Relaxed crystal structures

Mg3PdP2 (I-42d), relaxed in r2SCAN:
{"group": "I-42d", "cell": {"a": 6.051, "c": 11.871}, "sites": [["Mg", "4a", 0, 0, 0], ["Mg", "8c", 0, 0, 0.2654], ["Pd", "4b", 0, 0, 0.5], ["P", "8d", 0.2305, 0.25, 0.125]]}

MgZn8P6 (C2/m), no spin, relaxed in r2SCAN:
{"group": "C2/m", "cell": {"a": 15.216, "b": 3.842, "c": 9.194, "beta": 104.17}, "sites": [["P", "4i", 0.1299, 0.5, 0.489], ["P", "4i", 0.1961, 0.5, 0.1533], ["P", "4i", 0.4625, 0.5, 0.1857], ["Zn", "4i", 0.1242, 0, 0.2749], ["Zn", "4i", 0.3182, 0.5, 0.0186], ["Zn", "4i", 0.2996, 0.5, 0.3897], ["Zn", "4i", 0.4682, 0, 0.3427], ["Mg", "2b", 0, 0.5, 0]]}

MgPdP (Pnma), relaxed in r2SCAN:
{"group": "Pnma", "cell": {"a": 6.438, "b": 3.924, "c": 7.435}, "sites": [["Mg", "4c", 0.0237, 0.25, 0.681], ["Pd", "4c", 0.1618, 0.25, 0.0711], ["P", "4c", 0.2718, 0.25, 0.382]]}

MgCuP (P213), no spin, relaxed in r2SCAN:
{"group": "P2_13", "cell": {"a": 5.852}, "sites": [["P", "4a", 0.0186, 0.0186, 0.0186], ["Mg", "4a", 0.275, 0.275, 0.275], ["Cu", "4a", 0.7115, 0.7115, 0.7115]]}
